Relaxed crystal structures

Ti2RuCu2 (I4/mmm), relaxed in r2SCAN:
{"group": "I4/mmm", "cell": {"a": 3.095, "c": 14.228}, "sites": [["Ru", "2a", 0, 0, 0], ["Ti", "4e", 0, 0, 0.3942], ["Cu", "4e", 0, 0, 0.2072]]}

Ti2RuAg2 (I4/mmm), relaxed in r2SCAN:
{"group": "I4/mmm", "cell": {"a": 2.991, "c": 18.134}, "sites": [["Ru", "2a", 0, 0, 0], ["Ti", "4e", 0, 0, 0.4145], ["Ag", "4e", 0, 0, 0.1959]]}

Ti3Ru2Ag2 (I4/mmm), relaxed in r2SCAN:
{"group": "I4/mmm", "cell": {"a": 3.021, "c": 24.132}, "sites": [["Ti", "2a", 0, 0, 0], ["Ru", "4e", 0, 0, 0.4352], ["Ti", "4e", 0, 0, 0.128], ["Ag", "4e", 0, 0, 0.2899]]}

Mg2TiRu2 (I4/mmm), relaxed in r2SCAN:
{"group": "I4/mmm", "cell": {"a": 3.101, "c": 16.673}, "sites": [["Ti", "2a", 0, 0, 0], ["Ru", "4e", 0, 0, 0.4131], ["Mg", "4e", 0, 0, 0.1836]]}

TiRu2Zn2 (I4/mmm), relaxed in r2SCAN:
{"group": "I4/mmm", "cell": {"a": 3.071, "c": 14.72}, "sites": [["Ti", "2a", 0, 0, 0], ["Ru", "4e", 0, 0, 0.3995], ["Zn", "4e", 0, 0, 0.2008]]}

TiRu4Al5 (Cmmm), relaxed in r2SCAN:
{"group": "Cmmm", "cell": {"a": 14.464, "b": 4.364, "c": 4.36}, "sites": [["Ti", "2a", 0, 0, 0], ["Al", "2c", 0.5, 0, 0.5], ["Ru", "4g", 0.3932, 0, 0], ["Ru", "4h", 0.1067, 0, 0.5], ["Al", "4g", 0.1954, 0, 0], ["Al", "4h", 0.3065, 0, 0.5]]}

TiRu4Si5 (P4/mmm), relaxed in r2SCAN:
{"group": "P4/mmm", "cell": {"a": 4.105, "c": 8.251}, "sites": [["Ti", "1a", 0, 0, 0], ["Si", "1c", 0.5, 0.5, 0], ["Ru", "4i", 0, 0.5, 0.1931], ["Si", "2g", 0, 0, 0.358], ["Si", "2h", 0.5, 0.5, 0.3588]]}

Mg2Ti2Ru (I4/mmm), relaxed in SCAN:
{"group": "I4/mmm", "cell": {"a": 3.062, "c": 18.953}, "sites": [["Ru", "2a", 0, 0, 0], ["Ti", "4e", 0, 0, 0.4204], ["Mg", "4e", 0, 0, 0.1904]]}

TiRu4Ga5 (Cmmm), relaxed in r2SCAN:
{"group": "Cmmm", "cell": {"a": 14.371, "b": 4.402, "c": 4.401}, "sites": [["Ti", "2a", 0, 0, 0], ["Ga", "2c", 0.5, 0, 0.5], ["Ru", "4g", 0.3928, 0, 0], ["Ru", "4h", 0.1069, 0, 0.5], ["Ga", "4g", 0.1969, 0, 0], ["Ga", "4h", 0.3036, 0, 0.5]]}

TiRu2Ga2 (I4/mmm), relaxed in r2SCAN:
{"group": "I4/mmm", "cell": {"a": 3.138, "c": 14.312}, "sites": [["Ti", "2a", 0, 0, 0], ["Ru", "4e", 0, 0, 0.3941], ["Ga", "4e", 0, 0, 0.1983]]}

Ti2Ru3Ga2 (I4/mmm), relaxed in SCAN:
{"group": "I4/mmm", "cell": {"a": 3.103, "c": 20.432}, "sites": [["Ru", "2a", 0, 0, 0], ["Ti", "4e", 0, 0, 0.4254], ["Ru", "4e", 0, 0, 0.1482], ["Ga", "4e", 0, 0, 0.2863]]}

TiRu3Ga3 (Cmcm), relaxed in r2SCAN:
{"group": "Cmcm", "cell": {"a": 4.369, "b": 20.445, "c": 4.364}, "sites": [["Ti", "4c", 0, 0.3215, 0.25], ["Ga", "4c", 0, 0.1777, 0.25], ["Ga", "4c", 0, 0.0383, 0.25], ["Ga", "4c", 0, 0.4618, 0.25], ["Ru", "4c", 0, 0.7499, 0.25], ["Ru", "4c", 0, 0.6012, 0.25], ["Ru", "4c", 0, 0.8986, 0.25]]}

TiRu4Ga5 (P4/nmm), relaxed in r2SCAN:
{"group": "P4/nmm", "origin": 1, "cell": {"a": 4.403, "c": 14.384}, "sites": [["Ru", "2a", 0, 0, 0], ["Ti", "2c", 0, 0.5, 0.1006], ["Ga", "2c", 0, 0.5, 0.898], ["Ru", "4f", 0, 0, 0.2105], ["Ga", "2c", 0, 0.5, 0.2984], ["Ga", "2c", 0, 0.5, 0.7016], ["Ga", "4f", 0, 0, 0.4045], ["Ru", "2c", 0, 0.5, 0.4996]]}

TiRu4Ga5 (P-3m1), relaxed in r2SCAN:
{"group": "P-3m1", "cell": {"a": 4.212, "c": 10.181}, "sites": [["Ti", "1a", 0, 0, 0], ["Ga", "1b", 0, 0, 0.5], ["Ru", "2d", "1/3", "2/3", 0.0816], ["Ru", "2d", "1/3", "2/3", 0.574], ["Ga", "2d", "1/3", "2/3", 0.3242], ["Ga", "2d", "1/3", "2/3", 0.8233]]}
